Relaxed point defects in TaON (C2/m)

Each is one defect in a periodic cell, named by the atoms that it adds and removes. Nearby atoms may have rearranged, and its site needn't be the most stable one. Unless it was free, the lattice is the bulk crystal's, which may come from another functional.

Ta in place of one O atom (N24O23Ta25, charge -2, atomic moments summing to 0.5 μB), loosely relaxed in r2SCAN:
72
Lattice="4.4983 -5.7859 6.3982 4.4983 5.7859 6.3982 -8.564 -5.7859 6.416" pbc="T T T"
Ta -0.961 0.001 3.228
O 3.151 -0.006 5
Ta -2.951 -3.853 5.094
Ta 0.821 -3.86 5.11
O -3.413 -1.945 5.099
O 3.192 -3.878 5.168
Ta 0.996 -0.007 5.174
O 3.193 3.867 5.168
N 1.477 -1.964 5.433
N -1.029 -0.008 5.355
N 1.481 1.955 5.436
N -5.119 -3.878 5.47
N -1.054 -3.863 5.479
N -3.008 -3.852 7.295
N 1.018 -3.841 7.341
N 3.519 -1.902 7.317
N 1.061 -0.006 7.339
N 3.521 1.889 7.319
N -5.428 -5.79 7.465
N 3.507 -5.785 7.482
Ta -1.105 -0.004 7.49
Ta -7.502 -5.79 7.624
Ta 1.527 -5.794 7.59
O -0.728 -5.791 7.691
Ta -4.877 -3.851 7.683
Ta -1.116 -3.846 7.72
O -0.697 -1.931 7.654
Ta 1.631 -1.939 7.658
Ta 1.634 1.924 7.653
O -1.204 -0.006 9.549
O -4.84 -7.792 9.598
O -1.216 -7.754 9.634
O 1.439 -5.787 9.577
O -4.84 -3.787 9.598
O -1.217 -3.83 9.635
O 1.624 -1.947 9.57
O 5.357 -1.912 9.618
O 1.626 1.942 9.568
O 5.358 1.901 9.619
Ta -1.132 -0.005 11.391
Ta -4.972 -7.756 11.514
Ta -4.972 -3.827 11.513
O 1.083 -3.848 11.498
Ta 1.549 -1.94 11.497
Ta 5.321 -1.939 11.507
O 1.084 -0.004 11.469
Ta -1.189 -7.715 11.561
Ta 1.464 -5.788 11.646
Ta -1.189 -3.865 11.56
Ta 8.1 -0.005 11.699
N 5.872 -0.006 11.839
N -3.068 -7.731 11.928
N -0.673 -5.791 11.858
N -3.067 -3.848 11.93
N -0.621 -1.917 11.87
N 3.445 -1.936 11.875
N -3.026 -0.01 11.929
N 1.425 -5.796 13.748
N 5.517 -1.956 13.741
N 1.491 -1.942 13.693
N -0.963 -7.714 13.765
N -0.963 -3.867 13.766
O 3.8 -3.866 14.049
Ta -3.137 -7.723 14.1
O -2.7 -5.791 14.123
Ta -3.135 -3.858 14.101
Ta -0.379 -1.943 14.081
Ta 3.385 -1.949 14.118
O -2.684 -9.632 14.166
Ta -0.449 -5.791 14.221
O -2.685 -1.948 14.171
O -0.429 -5.789 16.088

Ta in place of one N atom (N23O24Ta25, charge +2), loosely relaxed in r2SCAN:
72
Lattice="4.4983 -5.7859 6.3982 4.4983 5.7859 6.3982 -8.564 -5.7859 6.416" pbc="T T T"
Ta 0.906 0.012 1.321
O 0.631 0.1 3.244
O 3.236 3.847 5.013
Ta 0.887 -3.95 5.122
Ta -2.956 -3.923 5.062
O 3.107 -3.839 5.065
O -3.009 -1.918 5.065
O 3.005 -0.041 5.067
Ta 0.938 0.073 5.099
N 1.09 -1.938 5.387
N -1.032 -4.128 5.49
N -5.094 -3.824 5.453
N 1.41 1.989 5.465
Ta -1.023 -1.855 5.678
N 3.471 -1.902 7.216
N 3.525 -5.789 7.263
N -3.026 -3.838 7.29
N 1.008 0.025 7.348
N 3.519 1.91 7.257
N -5.493 -5.779 7.361
N 1.051 -3.839 7.357
Ta 1.651 1.945 7.649
Ta 1.668 -5.774 7.689
Ta -1.111 -3.903 7.701
Ta -4.895 -3.845 7.677
O -0.757 -1.885 7.717
Ta 1.636 -1.908 7.726
Ta 5.419 1.92 7.715
Ta 5.39 -1.921 7.769
Ta -1.119 0.13 7.825
O -0.638 -5.801 7.878
O -4.924 -7.701 9.578
O 1.835 -5.727 9.592
O -4.889 -3.932 9.582
O -1.185 -3.826 9.648
O 1.677 -1.893 9.583
O 5.233 -1.907 9.648
O 1.638 1.938 9.557
O 5.301 1.873 9.618
O -1.183 -7.787 9.671
O -1.268 -0.096 9.69
Ta -4.951 -7.741 11.483
Ta 1.49 -5.688 11.472
Ta -4.967 -3.833 11.489
Ta -1.21 -3.84 11.524
O 1.194 -3.799 11.46
Ta 1.558 -1.89 11.537
O 1.044 -0.026 11.453
Ta -1.25 -7.736 11.568
Ta 5.312 -1.901 11.581
Ta -1.202 0.005 11.598
N -0.527 -5.829 11.807
N -3.109 -7.721 11.89
N -3.077 -3.901 11.91
N -0.632 -1.941 11.876
N 5.996 -0.053 11.879
N 3.447 -1.849 11.96
N -3.076 0.048 11.957
N 1.508 -5.665 13.649
N -0.994 -3.87 13.74
N 1.469 -1.891 13.708
N -1.018 -7.702 13.753
N 5.548 -1.91 13.776
O -2.713 -5.797 14.125
Ta -0.375 -5.766 14.064
O 3.811 -3.81 14.075
Ta -0.417 -1.929 14.061
O -2.726 -9.621 14.156
O -2.734 -1.924 14.182
Ta 3.378 -1.874 14.153
O -0.345 -5.759 15.964
Ta -0.458 -5.799 17.883

Ta in place of one N atom (N23O24Ta25, charge +4), loosely relaxed in r2SCAN:
72
Lattice="4.4983 -5.7859 6.3982 4.4983 5.7859 6.3982 -8.564 -5.7859 6.416" pbc="T T T"
Ta 0.805 0.002 1.439
O 0.792 -0.001 3.328
O 3.102 -3.847 5.04
O 3.103 3.849 5.039
Ta 0.826 -3.891 5.134
O -3.417 -1.941 5.11
Ta 0.864 0.001 5.232
O 3.167 0.001 5.225
Ta -2.928 -3.774 5.372
N -1.066 0.001 5.398
N 1.433 -1.939 5.523
N 1.432 1.941 5.523
N -5.174 -3.91 5.597
N -1.049 -3.848 5.582
N 3.459 -5.786 7.349
N 3.53 -2.081 7.341
N 3.53 2.08 7.341
N -3.062 -3.861 7.36
N 0.995 -3.895 7.416
Ta 1.678 -2.084 7.541
Ta -1.123 0.002 7.503
N 1.096 0.001 7.459
Ta 1.677 2.086 7.541
Ta -5.017 -3.822 7.713
O -0.75 -5.785 7.831
Ta 1.592 -5.785 7.772
Ta -1.132 -3.849 7.836
O -0.693 -1.92 7.755
Ta 5.409 -1.934 7.754
Ta 5.408 1.935 7.753
Ta 0.775 0 9.462
O -4.877 -7.52 9.604
O 1.521 -5.782 9.633
O -4.879 -4.052 9.605
O 1.536 -1.753 9.607
O 1.537 1.754 9.607
O -1.262 -7.797 9.718
O -1.262 -3.776 9.717
O 5.236 -1.967 9.67
O -1.202 0.002 9.694
O 5.238 1.968 9.669
Ta -4.957 -7.709 11.489
Ta -4.957 -3.859 11.49
O 1.081 -3.843 11.511
Ta 5.325 -1.893 11.532
O 1.135 0.001 11.502
Ta 8.035 0.002 11.512
Ta -1.227 -7.715 11.61
Ta 1.515 -5.785 11.58
Ta -1.227 -3.854 11.61
Ta -1.327 0.001 11.656
Ta 1.569 -2.01 11.772
N -0.721 -5.785 11.906
N 5.893 0.001 11.884
N -3.091 -7.756 12.008
N -3.091 -3.813 12.007
N -0.677 -1.875 11.995
N 3.448 -1.934 11.981
N -3.144 0.003 12.045
N 1.403 -5.786 13.719
N -0.98 -7.73 13.847
N -0.98 -3.84 13.846
N 1.436 -1.923 13.759
N 5.494 -1.889 13.816
Ta -0.424 -5.786 14.128
Ta -0.52 -1.963 14.111
O -2.8 -5.785 14.232
O 3.807 -3.863 14.152
Ta 3.366 -1.932 14.235
O -2.652 -9.689 14.26
O -2.652 -1.88 14.259
O -0.382 -5.785 16.031

Ta in place of one N atom (N23O24Ta25, charge +6), loosely relaxed in r2SCAN:
72
Lattice="4.4983 -5.7859 6.3982 4.4983 5.7859 6.3982 -8.564 -5.7859 6.416" pbc="T T T"
Ta 0.758 0 1.077
O 1.081 0 3.244
O 3.181 -3.872 4.991
O -3.47 -1.95 5.025
O 3.181 3.872 4.991
Ta -2.909 -3.866 5.081
O 3.45 0 5.068
Ta 0.84 -3.834 5.153
Ta 3.668 -2.083 5.339
Ta 0.738 0 5.315
Ta 3.668 2.084 5.34
N 1.474 -1.886 5.439
N 1.474 1.887 5.439
N -5.176 -3.933 5.537
N -1.04 -3.85 5.497
N -1.114 0 5.468
N -3.016 -3.814 7.243
N 3.437 -5.785 7.251
N 1.023 -3.846 7.319
N 3.527 -2.011 7.317
N 1.015 0 7.328
N 3.527 2.011 7.318
Ta -4.886 -3.726 7.525
Ta -1.186 0 7.631
O -0.686 -5.786 7.738
Ta 1.537 -5.786 7.654
Ta -1.125 -3.845 7.693
O -0.672 -1.914 7.725
Ta 1.587 -1.948 7.696
Ta 1.587 1.948 7.696
Ta 5.464 -1.939 7.786
Ta 5.464 1.939 7.787
O 1.643 -5.786 9.533
O -1.383 -0.002 9.543
O -1.305 -7.756 9.611
O -4.881 -7.529 9.569
Ta -5.622 -5.785 9.6
O -4.882 -4.042 9.568
O -1.306 -3.817 9.611
O 5.339 -2.04 9.646
O 1.638 -1.913 9.563
O 1.639 1.915 9.563
O 5.34 2.04 9.647
Ta -1.17 0 11.336
Ta 1.474 -5.786 11.43
O 1.028 -3.836 11.423
O 1.037 0 11.42
Ta -1.174 -7.716 11.461
Ta -1.174 -3.856 11.461
Ta 1.589 -1.92 11.479
Ta 5.337 -1.952 11.551
N -0.679 -5.786 11.848
N 5.957 0 11.795
N -0.677 -1.853 11.936
N 3.457 -1.936 11.894
N -3.044 0 11.949
N -3.016 -7.779 11.992
N -3.015 -3.792 11.993
N 1.448 -5.785 13.595
N 1.482 -1.971 13.642
N 5.52 -1.941 13.716
N -0.965 -7.696 13.809
N -0.964 -3.876 13.809
Ta -0.388 -2.06 13.924
Ta -0.392 -5.786 14.036
O -2.622 -9.732 14.149
O 3.827 -3.872 14.124
Ta 3.373 -1.942 14.091
O -2.623 -1.839 14.149
O -2.768 -5.786 14.2
O -0.288 -5.785 15.937
Ta -0.504 -5.786 17.794

Ta in place of one N atom (N23O24Ta25, charge +8), loosely relaxed in r2SCAN:
72
Lattice="4.4983 -5.7859 6.3982 4.4983 5.7859 6.3982 -8.564 -5.7859 6.416" pbc="T T T"
Ta 0.684 0.006 1.33
O 0.78 -0.001 3.242
O 3.136 -3.823 4.875
O 3.135 3.82 4.873
Ta -2.992 -3.89 5.015
O -3.537 -1.96 5.025
Ta 0.842 -3.84 5.067
Ta 3.585 -1.915 5.098
Ta 0.844 0.002 5.108
O 3.104 -0.001 5.116
N 1.439 -1.936 5.448
N 1.441 1.939 5.447
N -1.102 -3.755 5.532
N -1.072 0.004 5.506
N -5.199 -3.915 5.565
N 3.502 -1.961 7.209
N 3.505 1.951 7.206
N 3.387 -5.782 7.27
N -3.086 -4.329 7.305
N 0.96 -3.848 7.321
N 0.997 0.003 7.352
Ta -1.092 -3.794 7.539
Ta -5.026 -3.692 7.599
Ta 1.61 -1.917 7.638
Ta -1.133 -0.001 7.621
Ta 1.617 1.914 7.639
O -0.783 -5.78 7.719
Ta 1.499 -5.779 7.677
Ta 5.36 -1.905 7.701
Ta 5.365 1.894 7.703
O -0.766 -1.935 7.886
Ta -2.999 -5.801 8.86
O -4.503 -4.461 9.444
O -4.498 -7.131 9.458
O 1.541 -5.784 9.549
O 1.706 -1.933 9.547
O -1.58 -0.003 9.537
O 1.702 1.94 9.543
O -1.675 -7.248 9.594
O -1.672 -4.319 9.593
O 5.191 -2.036 9.591
O 5.204 2.043 9.59
O 0.926 0.005 11.245
Ta -1.266 0.001 11.305
Ta -1.225 -3.912 11.445
O 0.964 -3.821 11.431
Ta 1.504 -1.886 11.41
Ta -1.225 -7.656 11.457
Ta 1.538 -5.782 11.471
Ta -4.975 -3.876 11.512
Ta 5.338 -1.947 11.462
N 5.932 -0.002 11.792
N -0.735 -5.783 11.906
N 3.392 -2.029 11.94
N -3.062 -7.75 11.985
N -3.059 -3.818 11.986
N -0.695 -1.869 11.962
N -3.048 0 12.099
N 1.458 -5.795 13.578
N 5.449 -1.937 13.727
N 1.401 -1.405 13.709
N -0.908 -7.686 13.834
N -0.907 -3.885 13.847
Ta 3.424 -1.992 13.939
Ta -0.542 -2.092 14.005
Ta -0.332 -5.787 14.134
O -2.517 -9.755 14.204
O -2.74 -5.788 14.196
O -2.511 -1.804 14.201
O 3.71 -3.851 14.285
O -0.18 -5.788 16
Ta -0.488 -5.788 17.875

Ta in place of one N atom (N23O24Ta25, charge +3, atomic moments summing to 0.7 μB), loosely relaxed in r2SCAN:
72
Lattice="4.4983 -5.7859 6.3982 4.4983 5.7859 6.3982 -8.564 -5.7859 6.416" pbc="T T T"
Ta 0.91 0.013 1.322
O 0.62 0.095 3.242
O 3.236 3.854 5.013
Ta -2.97 -3.924 5.065
Ta 0.907 -3.945 5.126
O 3.112 -3.844 5.069
O -3.007 -1.917 5.059
O 3.032 -0.033 5.064
Ta 0.986 0.089 5.08
N -5.091 -3.823 5.449
N 1.137 -1.936 5.373
N -1.028 -4.035 5.488
N 1.417 1.995 5.471
Ta -0.991 -1.818 5.566
N 3.469 -1.904 7.225
N 3.529 -5.791 7.261
N -3.012 -3.863 7.288
N 0.974 0.015 7.334
N 3.517 1.908 7.262
N -5.488 -5.776 7.356
N 1.025 -3.846 7.378
O -0.804 -1.92 7.545
Ta 1.678 -5.783 7.691
Ta -4.892 -3.844 7.687
Ta 1.633 -1.917 7.713
Ta 1.649 1.94 7.652
Ta 5.413 1.919 7.728
Ta -1.129 -3.973 7.789
Ta 5.391 -1.922 7.774
Ta -1.132 0.123 7.833
O -0.661 -5.812 7.873
O -4.913 -7.701 9.584
O 1.837 -5.746 9.595
O -4.871 -3.928 9.585
O 1.642 -1.886 9.571
O 1.638 1.919 9.561
O 5.288 1.869 9.628
O -1.185 -7.769 9.669
O -1.191 -3.772 9.658
O 5.236 -1.903 9.653
O -1.259 -0.138 9.674
Ta -4.948 -7.742 11.49
Ta 1.467 -5.673 11.471
Ta -4.96 -3.817 11.493
O 1.191 -3.793 11.45
Ta 1.558 -1.886 11.525
O 1.051 -0.021 11.454
Ta -1.256 -7.733 11.568
Ta -1.213 -3.827 11.58
Ta 5.308 -1.895 11.583
Ta -1.201 0.006 11.607
N -0.539 -5.82 11.803
N -3.108 -7.727 11.903
N -3.075 -3.882 11.923
N -0.63 -1.934 11.883
N 5.994 -0.05 11.888
N 3.444 -1.848 11.964
N -3.07 0.051 11.958
N 1.507 -5.67 13.636
N -0.992 -3.869 13.741
N 1.466 -1.903 13.703
N -1.012 -7.704 13.753
N 5.541 -1.917 13.786
O -2.703 -5.796 14.13
Ta -0.377 -5.774 14.075
O 3.792 -3.826 14.101
Ta -0.417 -1.926 14.077
O -2.713 -9.622 14.169
O -2.725 -1.923 14.193
Ta 3.362 -1.911 14.153
O -0.333 -5.755 15.966
Ta -0.454 -5.798 17.887

Ta in place of one N atom (N23O24Ta25, charge +5, atomic moments summing to 0.8 μB), loosely relaxed in r2SCAN:
72
Lattice="4.4983 -5.7859 6.3982 4.4983 5.7859 6.3982 -8.564 -5.7859 6.416" pbc="T T T"
Ta 0.784 0.001 1.4
O 0.779 0.001 3.315
O 3.095 -3.843 5.03
O 3.095 3.845 5.03
Ta 0.821 -3.881 5.125
O -3.417 -1.939 5.095
Ta 0.863 0.001 5.171
O 3.116 0.001 5.228
Ta -2.921 -3.767 5.381
N 1.415 -1.931 5.524
N -1.071 0.001 5.492
N 1.415 1.933 5.524
N -5.171 -3.912 5.598
N -1.046 -3.837 5.593
N 3.449 -5.785 7.328
N 3.524 -2.072 7.327
N 3.524 2.073 7.328
N -3.062 -3.853 7.364
N 0.99 -3.891 7.416
Ta 1.668 -2.082 7.543
Ta -1.187 0.001 7.518
N 1.091 0.001 7.492
Ta 1.667 2.084 7.543
Ta 1.579 -5.785 7.73
Ta -5.016 -3.82 7.725
Ta 5.399 -1.936 7.75
O -0.738 -5.785 7.843
Ta -1.134 -3.847 7.846
O -0.698 -1.907 7.78
Ta 5.399 1.938 7.75
Ta 0.817 0.001 9.488
O -4.888 -7.502 9.609
O 1.593 -5.783 9.613
O -4.888 -4.066 9.61
O 1.564 -1.755 9.609
O 1.564 1.758 9.61
O -1.257 -7.793 9.725
O -1.258 -3.779 9.725
O 5.224 -1.967 9.663
O -1.123 0.001 9.722
O 5.223 1.967 9.663
Ta -4.96 -7.709 11.493
Ta 1.486 -5.785 11.508
Ta -4.96 -3.86 11.494
O 1.082 -3.845 11.493
Ta 5.319 -1.904 11.523
O 1.182 0.001 11.502
Ta 8.02 0.001 11.494
Ta -1.224 -7.729 11.615
Ta -1.224 -3.842 11.615
Ta -1.336 0.001 11.685
Ta 1.577 -2.018 11.78
N -0.672 -5.785 11.91
N 5.894 0.001 11.882
N -3.09 -7.745 12.003
N -3.09 -3.824 12.003
N -0.673 -1.872 11.997
N 3.453 -1.946 11.992
N -3.151 0.001 12.049
N 1.403 -5.784 13.706
N -0.98 -7.732 13.849
N -0.98 -3.838 13.849
N 1.436 -1.933 13.763
N 5.488 -1.893 13.815
Ta -0.445 -5.785 14.128
Ta -0.518 -1.964 14.123
O -2.77 -5.785 14.227
O 3.802 -3.877 14.178
Ta 3.364 -1.936 14.244
O -2.658 -9.696 14.254
O -2.658 -1.875 14.254
O -0.355 -5.785 16.024

Ta in place of one N atom (N23O24Ta25, charge +7, atomic moments summing to 0.5 μB), loosely relaxed in r2SCAN:
72
Lattice="4.4983 -5.7859 6.3982 4.4983 5.7859 6.3982 -8.564 -5.7859 6.416" pbc="T T T"
Ta 0.73 0.003 1.315
O 0.792 -0.001 3.235
O 3.127 -3.821 4.877
O 3.128 3.821 4.877
Ta -2.992 -3.887 5.02
O -3.518 -1.954 5.028
Ta 0.838 -3.841 5.071
Ta 3.581 -1.913 5.093
Ta 0.836 0.002 5.107
O 3.103 0.001 5.116
N 1.432 -1.935 5.446
N 1.434 1.938 5.445
N -5.182 -3.891 5.525
N -1.099 -3.756 5.546
N -1.071 0.004 5.514
N 3.501 -1.956 7.207
N 3.504 1.951 7.206
N 3.413 -5.783 7.27
N -3.081 -4.325 7.303
N 0.969 -3.848 7.331
N 0.996 0.002 7.354
Ta -5.038 -3.755 7.591
Ta -1.079 -3.8 7.556
Ta 1.616 -1.913 7.642
Ta -1.144 -0.001 7.646
Ta 1.621 1.912 7.641
O -0.769 -5.782 7.722
Ta 1.528 -5.782 7.677
Ta 5.369 -1.907 7.699
Ta 5.372 1.903 7.701
O -0.767 -1.938 7.889
Ta -3.037 -5.796 8.836
O -4.504 -7.149 9.467
O -4.503 -4.425 9.464
O 1.71 -1.933 9.548
O 1.709 1.938 9.546
O -1.686 -7.252 9.593
O 1.556 -5.785 9.552
O -1.683 -4.315 9.592
O 5.184 -2.013 9.596
O -1.514 -0.003 9.568
O 5.191 2.018 9.596
O 0.954 0.003 11.265
O 0.982 -3.827 11.43
Ta 1.506 -1.892 11.419
Ta -1.256 0.002 11.36
Ta -1.23 -7.663 11.461
Ta 1.54 -5.783 11.477
Ta -4.979 -3.873 11.507
Ta -1.229 -3.906 11.452
Ta 5.335 -1.944 11.467
N 5.926 -0.001 11.8
N -0.715 -5.783 11.896
N 3.398 -2.029 11.95
N -0.681 -1.892 11.924
N -3.071 -7.751 11.977
N -3.068 -3.818 11.978
N -3.069 0 12.061
N 1.454 -5.793 13.594
N 5.463 -1.937 13.734
N 1.414 -1.438 13.704
N -0.926 -7.707 13.817
N -0.923 -3.863 13.826
Ta -0.547 -2.03 13.989
Ta 3.429 -1.987 13.956
Ta -0.365 -5.787 14.101
O -2.56 -9.724 14.204
O -2.744 -5.787 14.19
O -2.557 -1.842 14.201
O 3.716 -3.849 14.288
O -0.236 -5.785 15.98
Ta -0.491 -5.786 17.86

O in place of one N atom (N47O49Ta48, charge +1), loosely relaxed in r2SCAN:
144
Lattice="13.0623 0 -0.0177 2.0328 11.5718 -6.4071 -2.0328 11.5718 6.4071" pbc="T T T"
N 14.103 11.573 -5.551
N 5.107 11.572 -5.454
Ta 5.708 9.635 -5.152
Ta 12.231 11.572 -5.168
Ta 5.708 13.509 -5.152
Ta 9.483 9.641 -5.088
Ta 2.935 11.572 -5.081
O 9.907 11.572 -5.06
Ta 9.483 13.502 -5.088
O 3.367 9.648 -5.042
O 3.367 13.496 -5.042
O 12.257 7.709 -3.26
O 12.309 11.571 -3.25
O 12.257 15.434 -3.261
O 9.368 5.781 -3.175
O 2.839 7.712 -3.163
O 9.374 9.646 -3.171
O 5.728 9.651 -3.241
O 2.751 11.572 -3.151
O 5.728 13.492 -3.241
O 9.374 13.498 -3.171
O 2.839 15.433 -3.163
O 9.368 17.363 -3.175
O 5.196 3.855 -1.355
O 11.726 5.78 -1.364
O 11.757 9.639 -1.366
O 5.118 11.572 -1.364
Ta 12.085 11.572 -1.351
O 11.757 13.504 -1.366
O 11.726 17.363 -1.364
O 5.196 19.288 -1.355
Ta 2.86 3.855 -1.253
Ta 12.147 3.852 -1.345
Ta 5.617 5.781 -1.334
Ta 9.391 5.781 -1.265
Ta 2.86 7.704 -1.256
O 5.196 7.717 -1.347
Ta 12.151 7.7 -1.349
Ta 5.613 9.632 -1.33
Ta 9.391 9.628 -1.264
Ta 2.913 11.572 -1.271
Ta 5.613 13.511 -1.33
Ta 9.391 13.515 -1.264
Ta 2.86 15.439 -1.256
O 5.196 15.427 -1.347
Ta 12.151 15.443 -1.349
Ta 5.617 17.363 -1.334
Ta 9.391 17.362 -1.265
Ta 2.86 19.288 -1.253
Ta 12.147 19.291 -1.345
N 9.984 3.854 -0.959
N 9.986 7.716 -0.963
N 3.447 9.645 -0.954
N 10.035 11.572 -0.982
N 3.446 13.499 -0.954
N 9.986 15.427 -0.963
N 9.984 19.289 -0.959
N 3.454 1.928 -0.937
N 7.517 1.924 -0.886
N 0.988 3.85 -0.875
N 3.453 5.783 -0.947
N 7.519 5.784 -0.888
N 0.989 7.699 -0.878
N 7.518 9.653 -0.893
O 1 11.571 -0.893
N 7.518 13.488 -0.893
N 0.989 15.443 -0.878
N 3.453 17.36 -0.947
N 7.519 17.358 -0.888
N 0.988 19.292 -0.875
N 3.454 21.215 -0.937
N 7.517 21.218 -0.886
N 12.098 11.573 0.82
N 5.545 1.93 0.874
N 9.607 1.929 0.933
N 3.076 3.858 0.945
N 12.074 3.856 0.86
N 5.542 5.786 0.871
N 9.607 5.789 0.929
N 3.077 7.72 0.943
N 12.072 7.71 0.86
N 5.537 9.666 0.87
N 9.611 9.652 0.927
N 3.025 11.572 0.929
N 5.537 13.479 0.87
N 9.611 13.491 0.927
N 3.077 15.424 0.943
N 12.072 15.435 0.86
N 5.542 17.359 0.871
N 9.607 17.354 0.929
N 3.077 19.286 0.946
N 12.074 19.289 0.86
N 5.545 21.215 0.874
N 9.607 21.215 0.933
Ta 10.201 3.86 1.237
Ta 10.2 7.715 1.24
Ta 10.2 15.429 1.24
Ta 10.201 19.284 1.237
Ta 0.914 3.855 1.33
O 7.866 3.859 1.339
O 1.333 5.786 1.35
Ta 3.671 5.786 1.251
Ta 7.448 5.789 1.319
Ta 0.911 7.709 1.33
O 7.866 7.722 1.332
O 1.319 9.649 1.321
Ta 3.66 9.642 1.251
Ta 7.445 9.648 1.322
O 7.891 11.572 1.334
Ta 10.218 11.572 1.256
O 1.32 13.495 1.321
Ta 3.66 13.502 1.252
Ta 7.445 13.496 1.322
Ta 0.911 15.435 1.33
O 7.866 15.421 1.332
O 1.333 17.358 1.35
Ta 3.671 17.358 1.251
Ta 7.448 17.355 1.319
Ta 0.914 19.289 1.33
O 7.866 19.284 1.339
Ta 0.914 11.572 1.414
O 10.225 7.719 3.148
O 10.225 15.424 3.148
O 3.692 5.783 3.16
O 0.808 7.732 3.243
O 3.679 9.658 3.157
O 7.332 9.652 3.232
O 10.281 11.571 3.151
O 3.679 13.485 3.157
O 7.332 13.492 3.232
O 0.809 15.413 3.243
O 3.692 17.359 3.16
O 0.773 11.573 3.271
O 9.691 9.646 5.038
O 9.691 13.497 5.038
Ta 3.582 9.644 5.077
Ta 7.357 9.644 5.144
O 3.155 11.572 5.06
Ta 10.108 11.572 5.07
Ta 3.582 13.499 5.077
Ta 7.357 13.499 5.144
Ta 0.828 11.572 5.211
N 7.956 11.572 5.453
N -1.049 11.571 5.55

N in place of one O atom (N49O47Ta48, charge -1), loosely relaxed in r2SCAN:
144
Lattice="13.0623 0 -0.0177 2.0328 11.5718 -6.4071 -2.0328 11.5718 6.4071" pbc="T T T"
N 14.092 11.572 -5.56
N 5.095 11.572 -5.458
Ta 5.694 9.641 -5.151
Ta 12.222 11.572 -5.17
Ta 5.694 13.503 -5.151
O 3.354 9.645 -5.06
Ta 9.467 9.643 -5.091
Ta 2.932 11.572 -5.084
O 9.888 11.572 -5.077
O 3.354 13.499 -5.06
Ta 9.467 13.501 -5.091
O 12.247 7.713 -3.263
O 5.743 9.56 -3.262
O 12.256 11.571 -3.262
O 5.742 13.582 -3.262
O 12.247 15.429 -3.263
O 9.359 5.788 -3.176
O 2.809 7.713 -3.17
O 9.362 9.644 -3.178
O 2.768 11.572 -3.18
O 9.362 13.5 -3.178
O 2.809 15.431 -3.171
O 9.358 17.356 -3.176
O 5.179 3.86 -1.353
O 11.717 5.787 -1.365
O 5.138 7.694 -1.355
O 11.729 9.645 -1.362
N 5.15 11.571 -1.408
O 11.73 13.498 -1.362
O 5.138 15.45 -1.355
O 11.717 17.356 -1.365
O 5.179 19.283 -1.353
Ta 2.848 3.85 -1.256
Ta 12.132 3.859 -1.349
Ta 5.598 5.805 -1.338
Ta 9.379 5.79 -1.265
Ta 2.863 7.702 -1.257
Ta 12.142 7.719 -1.345
Ta 9.382 9.648 -1.263
Ta 5.596 9.7 -1.337
Ta 2.925 11.571 -1.273
Ta 12.174 11.572 -1.336
Ta 5.595 13.441 -1.337
Ta 9.382 13.495 -1.263
Ta 2.863 15.441 -1.257
Ta 12.142 15.424 -1.345
Ta 5.598 17.337 -1.338
Ta 9.379 17.353 -1.265
Ta 2.848 19.293 -1.256
Ta 12.132 19.284 -1.349
N 3.443 1.925 -0.952
N 9.972 3.858 -0.963
N 9.979 7.714 -0.96
N 9.984 11.571 -0.957
N 9.979 15.429 -0.96
N 9.972 19.285 -0.963
N 3.443 21.219 -0.952
N 7.507 1.929 -0.893
N 0.973 3.851 -0.884
N 3.436 5.77 -0.945
N 7.508 5.797 -0.89
N 0.979 7.705 -0.879
N 3.428 9.62 -0.929
N 7.52 9.649 -0.881
N 1 11.571 -0.868
N 3.428 13.522 -0.93
N 7.52 13.492 -0.88
N 0.979 15.437 -0.879
N 7.508 17.345 -0.889
N 3.436 17.373 -0.944
N 0.973 19.291 -0.884
N 7.507 21.213 -0.894
N 5.534 1.927 0.866
N 9.597 1.928 0.928
N 3.054 3.854 0.936
N 12.059 3.855 0.857
N 5.532 5.78 0.874
N 9.597 5.784 0.929
N 3.061 7.701 0.947
N 12.064 7.711 0.863
N 5.533 9.619 0.879
N 9.606 9.642 0.934
N 12.071 11.572 0.866
N 5.532 13.526 0.879
N 9.606 13.501 0.934
N 3.062 15.442 0.947
N 12.065 15.433 0.862
N 5.532 17.365 0.875
N 9.597 17.359 0.929
N 3.054 19.289 0.936
N 12.059 19.289 0.858
N 5.534 21.217 0.866
N 9.597 21.216 0.928
N 3.081 11.572 0.959
Ta 10.187 3.856 1.234
Ta 3.657 5.778 1.247
Ta 10.192 7.715 1.232
Ta 3.659 9.636 1.242
Ta 10.199 11.572 1.227
Ta 3.659 13.507 1.243
Ta 10.192 15.428 1.232
Ta 3.657 17.365 1.247
Ta 10.187 19.287 1.234
Ta 0.901 3.855 1.326
O 7.855 3.857 1.332
O 1.318 5.78 1.346
Ta 7.435 5.788 1.315
Ta 0.91 7.712 1.323
O 7.861 7.713 1.338
O 1.325 9.639 1.346
Ta 7.436 9.644 1.307
Ta 0.922 11.572 1.313
O 7.856 11.572 1.34
O 1.326 13.505 1.346
Ta 7.436 13.499 1.306
Ta 0.91 15.431 1.323
O 7.861 15.431 1.338
O 1.318 17.363 1.346
Ta 7.435 17.356 1.315
Ta 0.901 19.289 1.326
O 7.855 19.286 1.332
O 10.214 7.71 3.145
O 10.217 11.571 3.142
O 10.214 15.433 3.144
O 3.687 5.791 3.154
O 0.787 7.714 3.238
O 3.682 9.631 3.158
O 7.329 9.642 3.229
O 0.796 11.572 3.237
O 3.682 13.511 3.158
O 7.329 13.502 3.229
O 0.788 15.429 3.238
O 3.686 17.353 3.154
O 9.681 9.642 5.038
O 3.154 11.571 5.049
O 9.681 13.501 5.038
Ta 3.566 9.636 5.067
Ta 7.345 9.643 5.136
Ta 0.819 11.571 5.147
Ta 10.101 11.571 5.054
Ta 3.566 13.506 5.068
Ta 7.345 13.5 5.136
N 7.939 11.571 5.442
N -1.057 11.571 5.52
